Relaxed structures from a DFT study of an adlayer of RhCp on Rh(111)

They can include metastable forms and reference structures, such as a clean host or a free molecule. Learned potentials proposed many of the starting structures, and made any amorphous part.

A slab (C15H15Rh103), relaxed in rev-vdW-DF2 with the first 50 atoms held:
133
Lattice="13.4753 0 0 -6.7377 11.67 0 0 0 25" pbc="T T F"
Rh 0 1.556 6
Rh 2.695 1.556 6
Rh 5.39 1.556 6
Rh 8.085 1.556 6
Rh 10.78 1.556 6
Rh -1.347 3.89 6
Rh 1.348 3.89 6
Rh 4.043 3.89 6
Rh 6.738 3.89 6
Rh 9.433 3.89 6
Rh -2.695 6.224 6
Rh 0 6.224 6
Rh 2.695 6.224 6
Rh 5.39 6.224 6
Rh 8.085 6.224 6
Rh -4.043 8.558 6
Rh -1.347 8.558 6
Rh 1.348 8.558 6
Rh 4.043 8.558 6
Rh 6.738 8.558 6
Rh -5.39 10.892 6
Rh -2.695 10.892 6
Rh 0 10.892 6
Rh 2.695 10.892 6
Rh 5.39 10.892 6
Rh 1.348 0.778 8.2
Rh 4.043 0.778 8.2
Rh 6.738 0.778 8.2
Rh 9.433 0.778 8.2
Rh 12.128 0.778 8.2
Rh 0 3.112 8.2
Rh 2.695 3.112 8.2
Rh 5.39 3.112 8.2
Rh 8.085 3.112 8.2
Rh 10.78 3.112 8.2
Rh -1.347 5.446 8.2
Rh 1.348 5.446 8.2
Rh 4.043 5.446 8.2
Rh 6.738 5.446 8.2
Rh 9.433 5.446 8.2
Rh -2.695 7.78 8.2
Rh 0 7.78 8.2
Rh 2.695 7.78 8.2
Rh 5.39 7.78 8.2
Rh 8.085 7.78 8.2
Rh -4.043 10.114 8.2
Rh -1.347 10.114 8.2
Rh 1.348 10.114 8.2
Rh 4.043 10.114 8.2
Rh 6.738 10.114 8.2
Rh -4.039 11.668 10.35
Rh 4.039 11.668 10.35
Rh 5.392 0.009 10.361
Rh 8.083 0.01 10.363
Rh 1.349 2.335 10.353
Rh 4.047 2.343 10.369
Rh 6.736 2.348 10.374
Rh 9.428 2.344 10.37
Rh 12.125 2.335 10.353
Rh 0.001 4.672 10.35
Rh 2.705 4.668 10.37
Rh 5.398 4.676 10.377
Rh 8.073 4.671 10.377
Rh 10.77 4.668 10.368
Rh -1.356 6.998 10.362
Rh 1.357 7 10.364
Rh 4.055 6.995 10.373
Rh 6.742 6.991 10.377
Rh 9.42 6.995 10.374
Rh -2.702 9.328 10.362
Rh 0 9.336 10.361
Rh 2.701 9.331 10.363
Rh 5.394 9.328 10.368
Rh 8.079 9.328 10.37
Rh -6.738 11.668 10.353
Rh 2.688 1.542 12.515
Rh 5.393 1.535 12.533
Rh 8.082 1.542 12.533
Rh 10.789 1.547 12.515
Rh 0.001 1.556 12.527
Rh -1.332 3.888 12.514
Rh 1.338 3.886 12.516
Rh 4.043 3.888 12.541
Rh 9.435 3.892 12.539
Rh -2.679 6.236 12.532
Rh 0.004 6.223 12.533
Rh 2.687 6.232 12.532
Rh -4.027 8.562 12.535
Rh -1.34 8.559 12.533
Rh 1.344 8.561 12.533
Rh 4.027 8.564 12.531
Rh 6.736 8.559 12.542
Rh -5.384 10.903 12.517
Rh -2.696 10.89 12.532
Rh 0.001 10.885 12.533
Rh 2.696 10.892 12.533
Rh 5.387 10.905 12.514
Rh 6.722 3.865 12.646
Rh 5.381 6.248 12.646
Rh 8.114 6.222 12.646
H 3.112 2.587 14.819
H 11.018 3.719 14.812
Rh 8.066 4.604 14.785
Rh 5.339 4.714 14.786
Rh 6.802 7.022 14.787
H 6.131 10.03 14.795
H 9.154 1.801 15.219
H 2.361 5.158 15.2
H -4.764 9.34 15.228
C 3.642 3.323 15.425
C 10.119 3.823 15.42
C 6.473 9.195 15.409
C 9.15 2.794 15.665
C 3.226 4.676 15.655
C 7.842 8.853 15.669
H 5.349 2.131 16.243
C 4.81 3.074 16.207
C 9.761 4.969 16.192
H -3.162 5.905 16.215
C 5.64 8.327 16.178
H 4.553 8.351 16.19
C 8.21 3.293 16.607
C 4.119 5.256 16.595
C 7.856 7.796 16.618
C 5.105 4.272 16.935
C 8.58 4.64 16.932
C 6.498 7.462 16.931
H 7.382 2.732 17.025
H 4.039 6.259 16.999
H 8.747 7.352 17.048
H 5.902 4.397 17.662
H 8.081 5.276 17.656
H 6.179 6.721 17.657

A slab (C15H15Rh103), relaxed in rev-vdW-DF2 with the first 50 atoms held:
133
Lattice="13.4753 0 0 -6.7377 11.67 0 0 0 25" pbc="T T F"
Rh 0 1.556 6
Rh 2.695 1.556 6
Rh 5.39 1.556 6
Rh 8.085 1.556 6
Rh 10.78 1.556 6
Rh -1.347 3.89 6
Rh 1.348 3.89 6
Rh 4.043 3.89 6
Rh 6.738 3.89 6
Rh 9.433 3.89 6
Rh -2.695 6.224 6
Rh 0 6.224 6
Rh 2.695 6.224 6
Rh 5.39 6.224 6
Rh 8.085 6.224 6
Rh -4.043 8.558 6
Rh -1.347 8.558 6
Rh 1.348 8.558 6
Rh 4.043 8.558 6
Rh 6.738 8.558 6
Rh -5.39 10.892 6
Rh -2.695 10.892 6
Rh 0 10.892 6
Rh 2.695 10.892 6
Rh 5.39 10.892 6
Rh 1.348 0.778 8.2
Rh 4.043 0.778 8.2
Rh 6.738 0.778 8.2
Rh 9.433 0.778 8.2
Rh 12.128 0.778 8.2
Rh 0 3.112 8.2
Rh 2.695 3.112 8.2
Rh 5.39 3.112 8.2
Rh 8.085 3.112 8.2
Rh 10.78 3.112 8.2
Rh -1.347 5.446 8.2
Rh 1.348 5.446 8.2
Rh 4.043 5.446 8.2
Rh 6.738 5.446 8.2
Rh 9.433 5.446 8.2
Rh -2.695 7.78 8.2
Rh 0 7.78 8.2
Rh 2.695 7.78 8.2
Rh 5.39 7.78 8.2
Rh 8.085 7.78 8.2
Rh -4.043 10.114 8.2
Rh -1.347 10.114 8.2
Rh 1.348 10.114 8.2
Rh 4.043 10.114 8.2
Rh 6.738 10.114 8.2
Rh 5.388 0.001 10.359
Rh 8.084 0.007 10.356
Rh -1.344 2.341 10.356
Rh 1.347 2.341 10.36
Rh 4.044 2.341 10.363
Rh 6.738 2.347 10.367
Rh 9.434 2.344 10.356
Rh -0.002 4.684 10.38
Rh 2.695 4.673 10.364
Rh 5.394 4.678 10.388
Rh 8.078 4.671 10.364
Rh 10.772 4.671 10.366
Rh -4.039 7.004 10.354
Rh -1.344 7.013 10.382
Rh 1.336 6.995 10.38
Rh 4.048 6.997 10.372
Rh 6.737 7 10.363
Rh -5.383 9.323 10.385
Rh -2.687 9.321 10.403
Rh -0.01 9.33 10.369
Rh 2.681 9.319 10.38
Rh 5.394 9.331 10.364
Rh -6.733 11.667 10.357
Rh -4.039 11.667 10.362
Rh 4.041 11.669 10.351
Rh 8.092 1.546 12.518
Rh 10.79 1.544 12.521
Rh 0.005 1.551 12.531
Rh 2.687 1.569 12.535
Rh 5.388 1.57 12.536
Rh -1.35 3.864 12.525
Rh 1.35 3.89 12.535
Rh 4.04 3.891 12.544
Rh 9.449 3.87 12.532
Rh -2.669 6.189 12.489
Rh 2.71 6.212 12.535
Rh 1.369 8.58 12.55
Rh 4.034 8.568 12.521
Rh 6.738 8.572 12.536
Rh -5.386 10.902 12.532
Rh -2.701 10.931 12.533
Rh 0.009 10.937 12.516
Rh 2.706 10.902 12.531
Rh 5.39 10.902 12.521
Rh 6.719 3.887 12.585
Rh 5.389 6.227 12.619
Rh 8.089 6.22 12.566
Rh -4.041 8.586 12.588
Rh -0.045 6.19 12.661
Rh -1.351 8.623 12.711
C -0.175 8.072 14.52
Rh -3.776 6.863 14.557
H 0.849 8.496 14.625
Rh 8.156 4.597 14.715
C -0.437 6.639 14.744
Rh 6.901 7.047 14.726
H 8.674 1.629 14.905
C -1.344 8.831 14.901
H 6.04 9.948 15.035
H -1.317 9.897 15.135
H 0.36 6.005 15.155
H 4.152 8.031 15.315
C -1.755 6.578 15.447
C 8.52 2.522 15.515
C -2.259 7.916 15.609
C 6.153 9.016 15.587
H 10.607 3.317 15.737
C 5.15 8.008 15.749
H 6.297 2.536 15.842
C 7.269 2.984 16.033
C 9.549 3.406 15.972
H -1.938 5.758 16.145
C 7.32 8.597 16.299
H -5.224 9.153 16.364
H -2.811 8.279 16.485
C 5.686 6.972 16.576
C 7.528 4.129 16.843
C 8.934 4.399 16.804
H 5.149 6.081 16.889
C 7.03 7.34 16.922
H 9.454 5.185 17.347
H 6.784 4.676 17.41
H 7.703 6.794 17.574

A slab (C15H15Rh103), relaxed in rev-vdW-DF2 with the first 50 atoms held:
133
Lattice="13.4753 0 0 -6.7377 11.67 0 0 0 25" pbc="T T F"
Rh 0 1.556 6
Rh 2.695 1.556 6
Rh 5.39 1.556 6
Rh 8.085 1.556 6
Rh 10.78 1.556 6
Rh -1.347 3.89 6
Rh 1.348 3.89 6
Rh 4.043 3.89 6
Rh 6.738 3.89 6
Rh 9.433 3.89 6
Rh -2.695 6.224 6
Rh 0 6.224 6
Rh 2.695 6.224 6
Rh 5.39 6.224 6
Rh 8.085 6.224 6
Rh -4.043 8.558 6
Rh -1.347 8.558 6
Rh 1.348 8.558 6
Rh 4.043 8.558 6
Rh 6.738 8.558 6
Rh -5.39 10.892 6
Rh -2.695 10.892 6
Rh 0 10.892 6
Rh 2.695 10.892 6
Rh 5.39 10.892 6
Rh 1.348 0.778 8.2
Rh 4.043 0.778 8.2
Rh 6.738 0.778 8.2
Rh 9.433 0.778 8.2
Rh 12.128 0.778 8.2
Rh 0 3.112 8.2
Rh 2.695 3.112 8.2
Rh 5.39 3.112 8.2
Rh 8.085 3.112 8.2
Rh 10.78 3.112 8.2
Rh -1.347 5.446 8.2
Rh 1.348 5.446 8.2
Rh 4.043 5.446 8.2
Rh 6.738 5.446 8.2
Rh 9.433 5.446 8.2
Rh -2.695 7.78 8.2
Rh 0 7.78 8.2
Rh 2.695 7.78 8.2
Rh 5.39 7.78 8.2
Rh 8.085 7.78 8.2
Rh -4.043 10.114 8.2
Rh -1.347 10.114 8.2
Rh 1.348 10.114 8.2
Rh 4.043 10.114 8.2
Rh 6.738 10.114 8.2
Rh 0.002 0.005 10.383
Rh 2.693 0.005 10.369
Rh 5.383 0 10.382
Rh 10.782 -0.001 10.36
Rh -1.336 2.326 10.367
Rh 1.354 2.332 10.37
Rh 4.039 2.33 10.369
Rh 6.728 2.328 10.364
Rh 9.434 2.333 10.359
Rh -2.688 4.664 10.357
Rh 0.01 4.663 10.365
Rh 2.699 4.663 10.383
Rh 5.377 4.662 10.368
Rh 8.078 4.663 10.356
Rh -4.042 7.011 10.356
Rh -1.347 7.004 10.36
Rh 1.35 7 10.36
Rh 4.041 7.001 10.36
Rh 6.736 7.002 10.36
Rh -5.39 9.347 10.365
Rh -0.001 9.338 10.36
Rh 2.695 9.336 10.36
Rh 5.391 9.34 10.361
Rh -2.695 9.351 10.367
Rh 1.344 11.669 10.36
Rh 10.776 1.548 12.528
Rh 8.095 1.551 12.526
Rh -1.362 3.897 12.511
Rh 6.754 3.9 12.513
Rh 9.434 3.889 12.529
Rh -2.694 6.223 12.529
Rh 0.001 6.232 12.525
Rh 2.701 6.231 12.539
Rh 5.39 6.232 12.53
Rh 8.088 6.223 12.529
Rh -4.042 8.539 12.513
Rh -1.337 8.556 12.528
Rh 1.352 8.558 12.533
Rh 4.042 8.56 12.534
Rh 6.731 8.55 12.527
Rh 0.006 10.885 12.536
Rh 2.696 10.888 12.533
Rh 5.385 10.889 12.539
Rh 5.406 1.542 12.554
Rh 0 1.554 12.576
Rh 2.696 1.555 12.61
Rh 1.353 3.91 12.554
Rh 4.043 3.892 12.578
Rh -5.408 10.885 12.556
Rh -2.691 10.89 12.575
Rh 4.086 2.287 14.774
Rh 1.373 2.388 14.776
H -1.57 3.301 14.813
H 6.351 4.373 14.812
H -3.421 8.654 14.815
Rh -4.099 11.657 14.775
H 7.085 1.793 15.217
H 0.295 5.231 15.212
H 7.452 9.307 15.216
C -0.669 3.213 15.428
C 5.822 3.639 15.427
C -3.793 9.478 15.43
C 6.223 2.288 15.661
C 0.299 4.238 15.658
C -5.165 9.806 15.661
H 12.605 1.139 16.238
C -0.308 2.068 16.201
C 4.649 3.902 16.2
H 4.128 4.855 16.236
H -1.894 10.339 16.239
C -2.98 10.363 16.203
C 5.311 1.717 16.593
C 1.252 3.736 16.589
C -5.204 10.882 16.593
C 0.879 2.398 16.936
C 4.34 2.712 16.937
C -3.858 11.226 16.938
H 5.376 0.713 16.997
H 2.088 4.298 16.991
H -6.107 11.327 16.996
H 3.178 0.3 17.67
H 1.374 1.769 17.668
H 3.546 2.6 17.668

A slab (C15H15Rh103), relaxed in rev-vdW-DF2 with the first 50 atoms held:
133
Lattice="13.4753 0 0 -6.7377 11.67 0 0 0 25" pbc="T T F"
Rh 0 1.556 6
Rh 2.695 1.556 6
Rh 5.39 1.556 6
Rh 8.085 1.556 6
Rh 10.78 1.556 6
Rh -1.347 3.89 6
Rh 1.348 3.89 6
Rh 4.043 3.89 6
Rh 6.738 3.89 6
Rh 9.433 3.89 6
Rh -2.695 6.224 6
Rh 0 6.224 6
Rh 2.695 6.224 6
Rh 5.39 6.224 6
Rh 8.085 6.224 6
Rh -4.043 8.558 6
Rh -1.347 8.558 6
Rh 1.348 8.558 6
Rh 4.043 8.558 6
Rh 6.738 8.558 6
Rh -5.39 10.892 6
Rh -2.695 10.892 6
Rh 0 10.892 6
Rh 2.695 10.892 6
Rh 5.39 10.892 6
Rh 1.348 0.778 8.2
Rh 4.043 0.778 8.2
Rh 6.738 0.778 8.2
Rh 9.433 0.778 8.2
Rh 12.128 0.778 8.2
Rh 0 3.112 8.2
Rh 2.695 3.112 8.2
Rh 5.39 3.112 8.2
Rh 8.085 3.112 8.2
Rh 10.78 3.112 8.2
Rh -1.347 5.446 8.2
Rh 1.348 5.446 8.2
Rh 4.043 5.446 8.2
Rh 6.738 5.446 8.2
Rh 9.433 5.446 8.2
Rh -2.695 7.78 8.2
Rh 0 7.78 8.2
Rh 2.695 7.78 8.2
Rh 5.39 7.78 8.2
Rh 8.085 7.78 8.2
Rh -4.043 10.114 8.2
Rh -1.347 10.114 8.2
Rh 1.348 10.114 8.2
Rh 4.043 10.114 8.2
Rh 6.738 10.114 8.2
Rh 2.694 0.004 10.363
Rh 5.39 0.009 10.361
Rh 8.087 0.002 10.357
Rh 10.79 0.002 10.364
Rh 13.468 0.001 10.364
Rh -1.347 2.334 10.363
Rh 1.343 2.345 10.368
Rh 4.045 2.342 10.365
Rh 6.737 2.343 10.368
Rh 9.438 2.343 10.362
Rh 0.004 4.661 10.369
Rh 2.697 4.673 10.378
Rh 5.378 4.671 10.365
Rh 8.081 4.668 10.375
Rh 10.778 4.661 10.363
Rh -1.343 7 10.364
Rh 1.356 7 10.368
Rh 4.042 6.991 10.371
Rh 6.731 6.999 10.376
Rh 9.427 6.998 10.365
Rh -2.694 9.336 10.36
Rh 0.005 9.332 10.359
Rh 2.701 9.331 10.367
Rh 5.388 9.333 10.377
Rh 8.08 9.331 10.365
Rh 0.057 1.518 12.548
Rh 5.391 1.538 12.526
Rh 2.7 1.552 12.54
Rh 8.09 1.553 12.528
Rh 1.352 3.892 12.55
Rh 6.745 3.892 12.535
Rh 9.431 3.893 12.536
Rh -2.688 6.225 12.538
Rh 0.009 6.227 12.542
Rh 8.102 6.238 12.542
Rh -4.028 8.563 12.536
Rh -1.347 8.562 12.532
Rh 1.334 8.565 12.521
Rh 4.045 8.556 12.538
Rh 6.758 8.561 12.545
Rh -5.385 10.89 12.537
Rh -2.69 10.885 12.533
Rh -0.002 10.888 12.534
Rh 2.693 10.891 12.527
Rh 5.396 10.887 12.541
Rh 10.723 1.522 12.558
Rh 4.003 3.879 12.574
Rh -1.351 3.953 12.554
Rh 2.679 6.206 12.603
Rh 5.442 6.237 12.64
Rh -1.329 2.324 14.503
Rh 5.316 4.563 14.658
Rh 4.045 6.988 14.678
H 3.367 9.933 14.943
H 6.153 1.699 15.003
H 8.019 3.615 15.427
C 3.513 9.021 15.522
C 6.003 2.622 15.565
H 1.453 8.125 15.56
C 6.998 3.631 15.803
C 2.496 8.078 15.869
H 5.713 9.073 15.998
C 4.748 8.582 16.105
H 0.803 1.337 16.248
H 3.855 2.488 16.196
C 4.798 3.03 16.21
H 0.361 4.013 16.19
C -0.166 1.827 16.307
C -0.399 3.24 16.281
C -1.817 3.454 16.336
H -2.315 4.42 16.305
H 11.877 0.093 16.42
C 12.04 1.167 16.392
H 9.949 1.993 16.444
C 11.02 2.174 16.405
C 6.416 4.643 16.625
C 3.095 7.062 16.677
C 4.486 7.389 16.836
C 5.053 4.272 16.868
H 6.929 5.53 16.987
H 2.571 6.216 17.115
H 5.213 6.853 17.435
H 4.337 4.806 17.482

A slab (C20H20Rh104), relaxed in rev-vdW-DF2 with the first 50 atoms held:
144
Lattice="13.4753 0 0 -6.7377 11.67 0 0 0 25" pbc="T T F"
Rh 0 1.556 6
Rh 2.695 1.556 6
Rh 5.39 1.556 6
Rh 8.085 1.556 6
Rh 10.78 1.556 6
Rh -1.347 3.89 6
Rh 1.348 3.89 6
Rh 4.043 3.89 6
Rh 6.738 3.89 6
Rh 9.433 3.89 6
Rh -2.695 6.224 6
Rh 0 6.224 6
Rh 2.695 6.224 6
Rh 5.39 6.224 6
Rh 8.085 6.224 6
Rh -4.043 8.558 6
Rh -1.347 8.558 6
Rh 1.348 8.558 6
Rh 4.043 8.558 6
Rh 6.738 8.558 6
Rh -5.39 10.892 6
Rh -2.695 10.892 6
Rh 0 10.892 6
Rh 2.695 10.892 6
Rh 5.39 10.892 6
Rh 1.348 0.778 8.2
Rh 4.043 0.778 8.2
Rh 6.738 0.778 8.2
Rh 9.433 0.778 8.2
Rh 12.128 0.778 8.2
Rh 0 3.112 8.2
Rh 2.695 3.112 8.2
Rh 5.39 3.112 8.2
Rh 8.085 3.112 8.2
Rh 10.78 3.112 8.2
Rh -1.347 5.446 8.2
Rh 1.348 5.446 8.2
Rh 4.043 5.446 8.2
Rh 6.738 5.446 8.2
Rh 9.433 5.446 8.2
Rh -2.695 7.78 8.2
Rh 0 7.78 8.2
Rh 2.695 7.78 8.2
Rh 5.39 7.78 8.2
Rh 8.085 7.78 8.2
Rh -4.043 10.114 8.2
Rh -1.347 10.114 8.2
Rh 1.348 10.114 8.2
Rh 4.043 10.114 8.2
Rh 6.738 10.114 8.2
Rh 5.39 0 10.364
Rh 8.084 0.002 10.368
Rh 1.35 2.335 10.352
Rh 4.047 2.343 10.37
Rh 6.736 2.346 10.375
Rh 9.428 2.342 10.371
Rh 12.125 2.336 10.352
Rh 0.001 4.677 10.353
Rh 2.704 4.668 10.37
Rh 5.397 4.677 10.377
Rh 8.072 4.67 10.377
Rh 10.77 4.669 10.369
Rh -1.348 7.003 10.367
Rh 1.347 7.002 10.367
Rh 4.053 6.997 10.373
Rh 6.744 6.992 10.377
Rh 9.422 6.996 10.375
Rh -2.695 9.334 10.366
Rh 0 9.336 10.362
Rh 2.694 9.338 10.366
Rh 5.395 9.328 10.369
Rh 8.081 9.328 10.371
Rh -6.737 11.668 10.352
Rh -4.034 11.665 10.353
Rh 4.035 11.665 10.353
Rh 2.684 1.547 12.518
Rh 5.39 1.538 12.538
Rh 8.085 1.548 12.537
Rh 0.002 1.555 12.527
Rh 10.793 1.551 12.517
Rh -1.335 3.882 12.516
Rh 1.337 3.881 12.517
Rh 4.044 3.889 12.544
Rh 9.433 3.892 12.54
Rh -2.682 6.23 12.538
Rh 0.002 6.21 12.543
Rh 2.689 6.227 12.533
Rh 1.402 8.528 12.547
Rh -4.029 8.562 12.538
Rh 4.034 8.566 12.534
Rh 6.738 8.559 12.543
Rh -5.388 10.906 12.518
Rh -2.706 10.897 12.539
Rh 2.706 10.899 12.543
Rh 5.392 10.907 12.516
Rh 6.715 3.87 12.648
Rh 8.112 6.217 12.646
Rh 5.387 6.253 12.646
Rh -1.392 8.53 12.562
Rh -0.001 10.947 12.559
Rh 0.037 9.323 14.515
H 3.014 2.712 14.812
H 10.974 3.609 14.807
Rh 8.048 4.586 14.791
Rh 5.328 4.747 14.793
Rh 6.827 7.024 14.793
H 6.207 10.044 14.811
H 9.05 1.752 15.199
H 2.373 5.308 15.201
H -4.696 9.308 15.187
C 3.575 3.421 15.421
C 10.08 3.739 15.418
C 6.546 9.205 15.421
C 9.079 2.74 15.658
C 3.215 4.789 15.661
C 7.913 8.838 15.652
H 5.233 2.157 16.234
C 4.731 3.121 16.205
C 9.758 4.89 16.198
H -3.14 5.811 16.224
H 4.629 8.398 16.244
C 5.715 8.352 16.208
H 1.871 7.852 16.265
C 1.032 8.543 16.323
C 1.119 9.974 16.336
H 2.032 10.561 16.29
H -0.742 7.162 16.354
C -0.352 8.177 16.369
C -1.127 9.384 16.402
H -2.212 9.451 16.421
C -0.219 10.49 16.375
H -0.497 11.541 16.364
C 8.155 3.262 16.604
C 4.13 5.325 16.606
C 7.929 7.778 16.6
C 5.074 4.299 16.943
C 8.567 4.595 16.938
C 6.571 7.469 16.942
H 7.308 2.726 17.018
H 4.095 6.327 17.021
H 8.819 7.313 17.008
H 5.873 4.387 17.672
H 8.089 5.242 17.666
H 6.254 6.732 17.674

A slab (C20H20Rh104), relaxed in rev-vdW-DF2 with the first 50 atoms held:
144
Lattice="13.4753 0 0 -6.7377 11.67 0 0 0 25" pbc="T T F"
Rh 0 1.556 6
Rh 2.695 1.556 6
Rh 5.39 1.556 6
Rh 8.085 1.556 6
Rh 10.78 1.556 6
Rh -1.347 3.89 6
Rh 1.348 3.89 6
Rh 4.043 3.89 6
Rh 6.738 3.89 6
Rh 9.433 3.89 6
Rh -2.695 6.224 6
Rh 0 6.224 6
Rh 2.695 6.224 6
Rh 5.39 6.224 6
Rh 8.085 6.224 6
Rh -4.043 8.558 6
Rh -1.347 8.558 6
Rh 1.348 8.558 6
Rh 4.043 8.558 6
Rh 6.738 8.558 6
Rh -5.39 10.892 6
Rh -2.695 10.892 6
Rh 0 10.892 6
Rh 2.695 10.892 6
Rh 5.39 10.892 6
Rh 1.348 0.778 8.2
Rh 4.043 0.778 8.2
Rh 6.738 0.778 8.2
Rh 9.433 0.778 8.2
Rh 12.128 0.778 8.2
Rh 0 3.112 8.2
Rh 2.695 3.112 8.2
Rh 5.39 3.112 8.2
Rh 8.085 3.112 8.2
Rh 10.78 3.112 8.2
Rh -1.347 5.446 8.2
Rh 1.348 5.446 8.2
Rh 4.043 5.446 8.2
Rh 6.738 5.446 8.2
Rh 9.433 5.446 8.2
Rh -2.695 7.78 8.2
Rh 0 7.78 8.2
Rh 2.695 7.78 8.2
Rh 5.39 7.78 8.2
Rh 8.085 7.78 8.2
Rh -4.043 10.114 8.2
Rh -1.347 10.114 8.2
Rh 1.348 10.114 8.2
Rh 4.043 10.114 8.2
Rh 6.738 10.114 8.2
Rh 5.389 0 10.348
Rh 0 9.335 10.348
Rh 8.089 0.002 10.35
Rh 10.791 0.003 10.368
Rh 1.341 2.34 10.365
Rh 4.043 2.339 10.358
Rh 9.441 2.345 10.369
Rh 12.126 2.334 10.363
Rh 6.74 2.35 10.372
Rh 0.001 4.661 10.366
Rh 2.692 4.667 10.363
Rh 5.39 4.672 10.365
Rh 8.085 4.676 10.376
Rh 10.775 4.659 10.363
Rh -1.353 6.996 10.36
Rh 1.353 7 10.362
Rh 4.052 7.001 10.371
Rh 6.738 7.002 10.407
Rh 9.427 7 10.368
Rh -2.711 9.327 10.372
Rh 2.708 9.33 10.372
Rh 5.393 9.339 10.369
Rh 8.077 9.328 10.375
Rh -4.051 11.667 10.361
Rh 6.728 11.669 10.362
Rh 0.058 1.523 12.537
Rh 5.387 1.54 12.516
Rh 8.09 1.547 12.521
Rh 2.706 1.555 12.535
Rh 1.355 3.893 12.541
Rh 4.032 3.883 12.537
Rh 6.732 3.894 12.533
Rh 9.438 3.895 12.542
Rh -2.687 6.219 12.536
Rh 0.007 6.231 12.54
Rh 2.692 6.215 12.538
Rh -4.045 8.553 12.541
Rh -1.334 8.564 12.515
Rh 1.337 8.561 12.516
Rh 4.046 8.551 12.533
Rh -5.391 10.9 12.539
Rh -2.685 10.898 12.517
Rh -0.001 10.889 12.527
Rh 2.689 10.901 12.521
Rh 5.396 10.893 12.543
Rh 10.737 1.533 12.582
Rh -1.346 3.959 12.552
Rh 5.378 6.199 12.644
Rh 8.104 6.227 12.649
Rh 6.723 8.573 12.651
Rh -1.249 2.366 14.517
H 6.085 2.423 14.8
Rh 6.789 5.425 14.787
Rh 5.325 7.712 14.793
Rh 8.042 7.842 14.797
H -2.506 8.8 14.797
H 3.068 9.805 14.811
H 8.675 3.082 15.18
H 2.35 7.226 15.196
H -4.409 10.665 15.236
C 6.446 3.249 15.414
C -3.395 8.668 15.414
C 3.604 9.078 15.423
C 7.822 3.577 15.646
C 3.205 7.721 15.656
C -4.385 9.67 15.68
H 1.258 2.789 15.957
H 0.072 0.377 16.212
C 0.202 2.617 16.157
H 4.551 4.107 16.234
C 5.638 4.123 16.2
H -0.65 4.696 16.199
H -3.141 6.584 16.193
C -3.716 7.508 16.184
C 4.767 9.341 16.21
H 5.298 10.288 16.245
C -0.432 1.337 16.292
C -0.809 3.623 16.283
C 11.644 1.555 16.502
C 11.414 2.969 16.508
H 10.883 0.788 16.632
C 7.864 4.636 16.595
C 4.103 7.155 16.601
C 8.177 9.142 16.633
H 10.454 3.455 16.651
C 6.516 4.979 16.939
C 8.583 7.804 16.945
C 5.073 8.151 16.945
H 8.764 5.087 17.002
H 4.036 6.151 17.007
H 7.339 9.676 17.069
H 6.219 5.724 17.67
H 8.109 7.153 17.673
H 5.869 8.037 17.675
